Relaxed surfaces of HgCdNb2O7 (Ima2)

Miller indices refer to the conventional cell with roughly a = 7.4 Å, b = 10.4 Å, c = 7.4 Å. A slab's termination, or an adsorbate's site, needn't be the most stable one. Unless it was free, the lattice is the bulk crystal's, which may come from another functional.

A (110) slab (4 Cd, 4 Hg, 8 Nb and 28 O atoms), relaxed in r2SCAN with the first 17 atoms held:
44
Lattice="7.4014 0 0 -3.5873 6.4739 0 0 0 26.7695" pbc="T T F"
O 2.303 1.286 11.227
O 0.108 4.264 11.529
Cd 1.965 5.461 12.219
Nb 3.861 2.176 12.297
Hg -1.666 5.358 12.297
Cd 0.252 2.11 12.376
O -3.483 6.38 13.065
O 3.837 0.382 13.367
O 2.366 2.806 13.396
O 5.241 2.838 13.402
O 0.148 2.555 14.824
O -1.21 5.025 14.904
O 1.567 5.002 14.871
Nb 3.83 0.047 15.247
Nb -1.567 3.227 15.325
Nb 2.071 3.231 15.286
Hg -3.456 6.412 15.286
O 3.779 4.67 7.155
O 5.212 2.695 8.731
O 3.794 0.389 8.793
O 2.369 2.742 8.773
Nb 3.876 4.254 8.807
O 0.119 1.211 9.121
Nb 5.626 0.984 9.346
Hg 0.162 4.459 9.342
O -2.001 5.471 9.332
Nb 2.042 1.03 9.394
O 2.371 5.451 9.462
O 3.832 3.562 11.076
O 5.394 1.164 11.168
O 2.391 1.203 15.595
O 5.244 1.216 15.594
O 3.871 3.651 15.644
O 1.463 3.134 17.119
O -1.128 3.363 17.125
O 0.179 5.927 17.185
O 0.206 0.017 17.56
Cd 2.19 1.083 18.001
Hg 5.81 0.986 18.224
Nb 0.311 4.417 18.303
Cd 4.107 4.189 18.604
O 4.053 1.971 18.695
O 1.901 4.659 19.196
O -1.139 4.637 19.391

A (110) slab (8 Cd, 8 Hg, 16 Nb and 56 O atoms), relaxed in r2SCAN with the first 24 atoms held:
88
Lattice="7.5139 0 0 0 12.7539 0 0 0 26.7348" pbc="T T F"
O 3.619 0.326 12.268
O 2.277 2.824 12.297
O 5.105 2.787 12.263
O 7.376 6.703 12.268
O 1.348 9.164 12.263
O 6.033 9.201 12.297
O 3.729 6.226 12.599
O 7.486 12.603 12.599
Cd 5.703 5.234 13.289
Cd 1.946 11.611 13.289
Hg 0.013 1.933 13.367
Nb 3.835 1.933 13.367
Cd 1.946 5.009 13.446
Nb 0.078 8.31 13.367
Hg 3.77 8.31 13.367
Cd 5.703 11.386 13.446
O 7.486 4.017 14.135
O 3.729 10.394 14.135
O 2.277 1.043 14.437
O 6.033 7.42 14.437
O 5.105 1.08 14.472
O 3.619 3.541 14.466
O 1.348 7.457 14.472
O 7.376 9.918 14.466
Nb 7.461 4.1 7.582
Hg 6.174 11.221 7.958
Cd 1.852 11.92 8.002
Cd 3.533 8.157 8.054
O 7.465 0.015 8.179
O 1.327 3.289 8.309
O 6.045 3.302 8.308
O 7.451 5.708 8.328
O 3.615 6.152 8.371
O 5.198 9.534 8.396
O 2.042 9.728 8.352
O 3.844 12.228 8.439
O 2.287 1.163 9.975
O 3.684 3.506 9.961
O 1.285 7.598 10.013
O 5.205 1.189 10.09
O 6.046 7.511 10.056
O 7.371 10.041 10.066
Nb 1.665 9.567 10.22
Nb 5.454 3.106 10.346
Nb 3.864 12.58 10.289
Hg 7.43 0.002 10.447
Hg 3.666 6.159 10.421
Nb 0.038 6.277 10.397
Nb 5.489 9.276 10.438
Nb 1.806 2.906 10.465
O 7.458 2.533 10.622
O 3.632 8.919 10.61
O 1.322 4.882 10.697
O 2.268 11.329 10.712
O 6.074 4.864 10.756
O 5.109 11.265 10.84
O 1.353 11.732 15.895
O 2.317 5.38 15.979
O 5.079 5.361 16.038
O 6.025 11.668 16.023
O 7.389 1.324 16.125
O 3.701 7.711 16.113
Nb 1.732 0.967 16.297
Nb 3.794 3.967 16.338
Hg 7.423 4.084 16.314
Nb 5.563 7.337 16.269
Hg 3.673 10.241 16.288
Nb 1.697 7.137 16.389
Nb 0.108 10.418 16.446
Nb 5.422 0.677 16.515
O 1.448 9.054 16.645
O 3.614 0.203 16.669
O 5.042 2.645 16.722
O 2.289 2.732 16.678
O 7.441 6.738 16.774
O 6.044 9.081 16.759
O 1.441 0.71 18.339
O 0.087 10.77 18.295
O 5.799 0.515 18.383
O 7.372 4.091 18.363
O 3.694 4.536 18.407
O 2.288 6.941 18.427
O 5.084 6.954 18.426
O 3.708 10.229 18.556
Cd 7.29 2.087 18.681
Cd 5.609 11.078 18.733
Hg 2.417 11.776 18.777
Nb 3.704 6.143 19.153

A (110) slab (4 Cd, 4 Hg, 8 Nb and 28 O atoms), relaxed in r2SCAN with the first 19 atoms held:
44
Lattice="7.4014 0 0 -3.5873 6.4739 0 0 0 28.6534" pbc="T T F"
O 0.148 2.555 12.906
O -1.21 5.025 12.985
O 1.567 5.002 12.952
Nb 3.83 0.047 13.328
Nb -1.567 3.227 13.407
Nb 2.071 3.231 13.367
Hg -3.456 6.412 13.367
O 5.231 1.23 13.749
O 2.411 1.222 13.829
O 3.864 3.649 13.782
O 1.556 3.283 15.257
O -1.277 3.395 15.286
O 0.19 5.813 15.251
O -3.472 6.373 15.588
Cd 1.972 1.097 16.278
Hg 5.743 0.993 16.356
Cd 4.073 4.219 16.434
Nb 0.281 4.285 16.356
O 3.926 2.015 17.124
Hg -1.04 2.82 8.083
O 4.795 1.181 9.112
O 3.41 3.851 9.456
O -0.042 4.38 9.813
Cd 1.89 5.554 10.205
Nb 3.923 2.324 10.35
Hg -1.732 5.46 10.443
Cd 0.181 2.275 10.681
O 0.116 0.027 11.085
O 3.835 0.446 11.439
O 5.34 2.902 11.395
O 2.296 2.6 11.472
O 1.594 4.874 17.447
O -1.257 5.173 17.419
O 0.218 2.41 17.464
O 3.938 4.658 18.857
O 6.205 0.58 19.23
Nb 0.057 2.074 19.301
Nb -1.557 5.259 19.286
O 1.325 0.51 19.654
Nb 2.22 5.094 19.744
O 1.476 3.231 19.845
O 0.214 5.617 19.76
O -1.216 3.381 19.856
O 2.757 5.259 21.374

A (011) slab (4 Cd, 4 Hg, 8 Nb and 28 O atoms), relaxed in r2SCAN with the first 18 atoms held:
44
Lattice="7.2797 0 0 3.6399 6.4445 0 0 0 25.5555" pbc="T T F"
Hg 3.64 1.93 10.969
Hg 7.28 1.93 10.969
Cd 5.46 5.232 11.093
Nb 9.1 5.154 11.085
O 5.46 2.989 11.677
O 7.65 5.965 12.026
O 10.549 5.965 12.026
O 9.1 3.546 12.061
O 5.46 5.71 13.495
O 3.27 1.701 13.59
O 7.65 1.701 13.59
Cd 5.46 2.82 13.986
Nb 1.82 2.852 14.057
Nb 3.64 6.147 14.074
Nb 7.28 6.147 14.074
O 5.46 0.391 14.302
O 3.22 4.325 14.33
O 7.7 4.325 14.33
O 9.1 3.811 7.115
O 7.674 6.135 7.264
O 10.525 6.135 7.264
O 5.46 4.731 7.536
O 4.111 2.352 7.67
O 6.809 2.352 7.67
Nb 3.581 4.194 7.831
Nb 7.338 4.194 7.831
Nb 5.46 0.853 7.871
Cd 1.82 0.71 7.957
O 5.46 0.398 9.611
O 3.3 4.42 9.603
O 7.62 4.42 9.603
O 1.82 0.903 10.147
O 0.494 0.043 15.78
O 3.146 0.043 15.78
O 1.82 2.405 15.82
O 5.46 3.019 16.294
Hg 3.655 3.985 17.111
Hg 7.265 3.985 17.111
Nb 1.82 0.771 17.308
Cd 5.46 0.86 17.302
O 9.1 5.026 17.448
O 3.388 1.547 17.99
O 7.532 1.547 17.99
O 5.46 5.478 17.976

A (013) slab (10 Cd, 10 Hg, 20 Nb and 70 O atoms), relaxed in r2SCAN with the first 44 atoms held:
110
Lattice="7.2797 0 0 3.6399 16.1515 0 0 0 26.9596" pbc="T T F"
O 3.27 13.443 11.325
O 7.65 13.443 11.325
O 5.46 7.425 11.365
O 9.1 8.08 11.536
O 3.22 2.61 11.642
O 7.7 2.61 11.642
Nb 1.82 1.144 11.946
Cd 5.46 1.087 11.893
Hg 3.64 9.308 11.872
Hg 7.28 9.308 11.872
O 4.01 16.053 11.949
O 6.909 16.053 11.949
O 5.46 10.555 12.128
O 4.06 5.2 12.262
O 6.86 5.2 12.262
O 9.1 11.216 12.271
O 5.46 13.762 12.781
O 9.1 15.109 13.104
Cd 1.82 6.445 13.174
Nb 5.46 6.37 13.196
Nb 3.64 14.386 13.153
Nb 7.28 14.386 13.153
O 1.82 1.459 13.801
O 4.01 7.476 13.761
O 6.909 7.476 13.761
O 5.46 2.113 13.971
O 3.22 12.795 14.078
O 7.7 12.795 14.078
Hg 3.64 3.342 14.308
Hg 7.28 3.342 14.308
Cd 5.46 11.272 14.328
O 3.27 10.087 14.385
O 7.65 10.087 14.385
Nb 9.1 11.329 14.382
O 1.82 4.589 14.564
O 5.46 5.25 14.707
O 4.06 15.385 14.698
O 6.86 15.385 14.698
O 1.82 7.796 15.217
O 5.46 9.143 15.54
Nb 1.82 0.404 15.632
Cd 5.46 0.479 15.61
Nb 3.64 8.419 15.589
Nb 7.28 8.419 15.589
O 1.808 1.302 6.983
O 8.544 9.894 7.44
O 4.761 10.329 7.577
O 5.745 7.997 7.847
Nb 6.755 9.749 8.225
Nb 3.082 9.919 8.238
Nb 1.819 2.207 8.459
Cd 5.458 2.156 8.62
O 3.495 3.101 8.751
O 7.426 3.115 8.763
O 3.332 8.248 8.927
O 9.03 13.237 8.986
O 5.421 14.148 9.297
O 6.716 11.145 9.357
Hg 7.262 15.143 9.374
Hg 3.639 15.2 9.368
O 4.167 5.741 9.481
O 6.935 5.825 9.473
Nb 5.514 7.054 9.469
O 5.455 0.184 9.619
O 7.242 8.574 9.604
Cd 1.694 6.974 9.678
O 2.943 10.899 9.771
O 1.818 0.975 9.856
O 1.827 4.739 10.414
O 5.469 3.455 10.503
Nb 9.134 12.471 10.624
Nb 3.675 4.212 10.728
Nb 7.243 4.182 10.741
Cd 5.507 12.437 10.767
O 0.373 1.386 16.191
O 3.416 1.418 16.258
O 9.099 11.797 16.285
O 4.007 6.765 16.452
O 6.792 6.85 16.485
O 5.384 12.371 16.466
O 4.218 3.928 16.626
Hg 7.161 13.514 16.69
Cd 1.931 5.447 16.828
Hg 3.575 13.562 16.849
Nb 5.523 5.331 16.934
O 8.945 14.702 16.915
O 3.11 9.356 17.121
O 7.82 9.356 17.12
O 7.201 4.292 17.163
O 5.44 15.405 17.206
Nb 3.756 2.419 17.945
Nb 9.097 10.775 17.896
O 2.224 3.406 18.347
Cd 5.454 10.705 18.332
O 5.573 2.476 18.491
O 5.198 5.689 18.632
O 1.808 6.741 18.727
O 3.436 0.812 18.829
Nb 7.477 3.047 18.791
O 3.329 11.372 18.758
O 7.586 11.38 18.751
Hg 3.655 7.618 19.094
Hg 7.245 7.6 19.095
Nb 5.122 15.719 19.103
O 5.465 8.649 19.248
Cd 8.543 15.27 19.157
O 3.444 14.924 19.268
O 0.855 1.334 19.472
O 6.424 14.722 19.89
O 7.324 4.042 20.154

A (001) slab (6 Cd, 6 Hg, 12 Nb and 42 O atoms), relaxed in r2SCAN with the first 26 atoms held:
66
Lattice="7.2797 0 0 0 10.4723 0 0 0 26.0508" pbc="T T F"
O 0.42 3.905 11.147
O 3.22 3.905 11.147
O 4.06 6.568 11.147
O 6.86 6.568 11.147
Cd 5.46 2.481 11.745
Cd 1.82 7.991 11.745
Nb 1.82 2.549 11.784
Nb 5.46 7.923 11.784
O 0.37 1.342 12.075
O 3.27 1.342 12.075
O 4.01 9.13 12.075
O 6.909 9.13 12.075
O 5.46 0.693 13.418
O 1.82 9.78 13.418
O 1.82 3.287 13.514
O 5.46 3.963 13.528
O 1.82 6.509 13.528
O 5.46 7.185 13.514
Nb 0 0 13.634
Nb 3.64 0 13.634
Hg 0 5.236 13.569
Hg 3.64 5.236 13.569
O 0.42 1.331 14.904
O 3.22 1.331 14.904
O 4.06 9.141 14.904
O 6.86 9.141 14.904
O 1.82 1.602 6.82
O 5.46 8.871 6.82
Nb 1.82 2.753 8.11
Nb 5.46 7.719 8.11
O 0.175 3.743 8.224
O 3.465 3.743 8.224
O 3.815 6.729 8.224
O 7.105 6.729 8.224
Cd 5.46 2.831 8.272
Cd 1.82 7.641 8.272
O 5.46 4.791 9.507
O 1.82 5.681 9.507
O 1.821 1.786 9.713
O 5.461 8.687 9.713
O 5.461 1.282 9.81
O 1.821 9.19 9.81
Nb 0 5.236 9.92
Nb 3.64 5.236 9.92
Hg 0 -0.001 9.967
Hg 3.64 0.001 9.967
Nb 1.784 2.586 15.742
Cd 5.645 2.753 15.738
Cd 2.006 7.719 15.738
Nb 5.424 7.886 15.742
O 3.418 3.701 15.931
O 0.439 3.92 15.859
O 4.079 6.552 15.859
O 7.058 6.771 15.931
O 5.51 1.037 17.14
O 1.87 9.435 17.14
Hg 3.661 0.06 17.331
O 5.65 4.605 17.279
O 2.01 5.868 17.279
Hg 0.021 10.413 17.331
O 1.722 1.899 17.356
Nb 3.714 4.903 17.406
Nb 0.074 5.569 17.406
O 5.362 8.573 17.356
O 3.366 4.076 18.859
O 7.006 6.396 18.859

A (121) slab (6 Cd, 6 Hg, 12 Nb and 42 O atoms), relaxed in r2SCAN with the first 22 atoms held:
66
Lattice="7.4014 0 0 -0.234 10.4593 0 0 0 24.5243" pbc="T T F"
O 0.001 0.475 11.138
O 3.67 1.038 11.114
O 3.522 4.304 11.121
O 7.196 6.919 11.09
Hg 5.487 2.315 11.16
O 7.261 3.651 11.165
Nb 1.765 7.48 11.157
Nb 5.402 7.499 11.192
O 3.48 8.318 11.184
Cd 1.716 2.275 11.283
O 2.121 6.245 12.53
O 4.899 6.283 12.544
O 1.171 8.899 12.513
O 5.698 8.928 12.499
Cd 3.583 10.082 12.939
Hg 7.277 4.889 13.01
Nb -0.209 10.073 13.041
Nb 3.574 4.822 13.104
O 5.868 0.956 13.411
O 1.3 1.064 13.371
O 2.155 3.572 13.364
O 4.975 3.61 13.435
O 7.133 2.572 6.797
O 3.469 1.905 6.963
O 0.936 0.166 7.515
Nb 5.305 2.273 7.498
Nb 1.479 2.009 7.553
O 3.78 5.733 7.565
Hg 1.607 7.664 7.577
O 7.229 6.615 7.73
Cd 5.207 7.452 7.788
O 3.395 8.738 7.769
O 2.066 3.713 8.389
O 5.778 0.867 8.499
O 5.081 3.58 8.73
Nb 3.403 4.933 9.157
O 1.056 1.67 9.318
Cd 7.19 5.158 9.427
Hg 3.443 10.123 9.4
Nb -0.143 10.211 9.381
O 5.868 8.934 9.606
O 2.029 6.19 9.734
O 4.922 6.228 9.808
O 1.17 8.99 9.792
O 0.05 6.366 14.579
Hg 1.815 7.525 14.704
O 3.578 8.643 14.684
O 3.551 1.548 14.765
O 7.211 3.031 14.895
O 3.539 5.69 14.855
Cd 5.412 7.362 14.874
O 7.091 9.245 14.851
Nb 5.499 2.132 15.004
Nb 1.819 2.242 15.003
O 2.092 3.77 16.125
O 6.071 0.84 16.197
O 1.163 1.003 16.255
Cd 0.142 4.856 16.271
O 4.806 3.189 16.481
Nb 3.949 4.914 16.618
O 5.642 5.81 16.625
Nb 7.167 9.882 16.619
O 1.39 9.077 17.234
Hg 3.499 9.137 17.165
O 5.607 8.998 17.281
O 3.09 5.623 17.956
